Relaxed surfaces of W7Ti (Im-3m)

Miller indices refer to the conventional cell with roughly a = 6.3 Å. A slab's termination, or an adsorbate's site, needn't be the most stable one. Unless it was free, the lattice is the bulk crystal's, which may come from another functional.

A (110) slab (2 Ti and 14 W atoms), relaxed in r2SCAN with the first 8 atoms held:
16
Lattice="5.478 0 0 -1.826 5.1647 0 0 0 21.4491" pbc="T T F"
Ti 1.826 2.582 6.114
W 0 0 6.215
W 2.739 0 6.205
W -0.913 2.582 6.205
W 0.913 1.291 8.356
W 3.652 1.291 8.356
W 0 3.874 8.356
W 2.739 3.874 8.356
Ti 0 0 10.594
W 2.739 0 10.611
W -0.913 2.582 10.611
W 1.826 2.582 10.613
W 0.921 1.302 12.786
W 3.666 1.281 12.76
W -0.014 3.883 12.76
W 2.731 3.863 12.786

A (110) slab (2 Ti and 14 W atoms), relaxed in r2SCAN with the first 8 atoms held:
16
Lattice="5.478 0 0 -1.826 5.1647 0 0 0 21.4491" pbc="T T F"
W 0.921 1.303 6.177
W 3.664 1.282 6.204
W -0.012 3.882 6.204
W 2.731 3.862 6.177
Ti 0 0 8.356
W 2.739 0 8.356
W -0.913 2.582 8.356
W 1.826 2.582 8.356
W 0.908 1.284 10.604
W 3.636 1.302 10.613
W 0.016 3.862 10.613
W 2.744 3.881 10.604
W 0 0 12.746
W 2.739 0 12.76
W -0.913 2.582 12.76
Ti 1.826 2.582 12.853

A (110) slab with CO added as an adsorbate (1 C, 1 O, 2 Ti and 14 W atoms), relaxed in r2SCAN with the first 8 atoms held:
18
Lattice="5.478 0 0 -1.826 5.1647 0 0 0 21.4491" pbc="T T F"
W 0.921 1.303 6.177
W 3.664 1.282 6.204
W -0.012 3.882 6.204
W 2.731 3.862 6.177
Ti 0 0 8.356
W 2.739 0 8.356
W -0.913 2.582 8.356
W 1.826 2.582 8.356
W 0.902 1.295 10.603
W 3.636 1.298 10.615
W 0.015 3.882 10.62
W 2.748 3.867 10.593
W 2.736 0.046 12.759
W -0.88 2.602 12.845
W 3.574 5.14 12.76
Ti 1.854 2.63 12.853
C 0.326 1.687 14.089
O 1.451 1.014 14.3

A (110) slab with CO added as an adsorbate (1 C, 1 O, 2 Ti and 14 W atoms), relaxed in r2SCAN with the first 8 atoms held:
18
Lattice="5.478 0 0 -1.826 5.1647 0 0 0 21.4491" pbc="T T F"
W 0.921 1.303 6.177
W 3.664 1.282 6.204
W -0.012 3.882 6.204
W 2.731 3.862 6.177
Ti 0 0 8.356
W 2.739 0 8.356
W -0.913 2.582 8.356
W 1.826 2.582 8.356
W 0.91 1.285 10.628
W 3.626 1.29 10.574
W 0.022 3.859 10.593
W 2.749 3.878 10.624
W -1.765 5.161 12.74
W 2.772 0.023 12.8
W -0.878 2.565 12.788
Ti 1.848 2.6 12.981
C 0.122 3.537 14.139
O 1.235 3.999 14.631

A (110) slab with CO added as an adsorbate (1 C, 1 O, 2 Ti and 14 W atoms), relaxed in r2SCAN with the first 8 atoms held:
18
Lattice="5.478 0 0 -1.826 5.1647 0 0 0 21.4491" pbc="T T F"
W 0.921 1.303 6.177
W 3.664 1.282 6.204
W -0.012 3.882 6.204
W 2.731 3.862 6.177
Ti 0 0 8.356
W 2.739 0 8.356
W -0.913 2.582 8.356
W 1.826 2.582 8.356
W 0.912 1.28 10.636
W 3.646 1.299 10.595
W 0 3.861 10.579
W 2.735 3.869 10.617
W 2.799 0.018 12.792
W -0.889 2.67 12.774
W -1.725 5.13 12.807
Ti 1.891 2.581 12.907
C 3.941 0.93 14.098
O -0.39 1.412 14.523

A (110) slab with CO added as an adsorbate (1 C, 1 O, 2 Ti and 14 W atoms), relaxed in r2SCAN with the first 8 atoms held:
18
Lattice="5.478 0 0 -1.826 5.1647 0 0 0 21.4491" pbc="T T F"
W 0.921 1.303 6.177
W 3.664 1.282 6.204
W -0.012 3.882 6.204
W 2.731 3.862 6.177
Ti 0 0 8.356
W 2.739 0 8.356
W -0.913 2.582 8.356
W 1.826 2.582 8.356
W 0.888 1.287 10.616
W 3.623 1.299 10.603
W 0.029 3.867 10.595
W 2.75 3.87 10.614
W 0 0.011 12.734
W 0.906 5.153 12.716
W 4.537 2.559 12.822
Ti 1.786 2.584 13.017
C 3.439 2.623 14.435
O 2.423 2.608 15.103
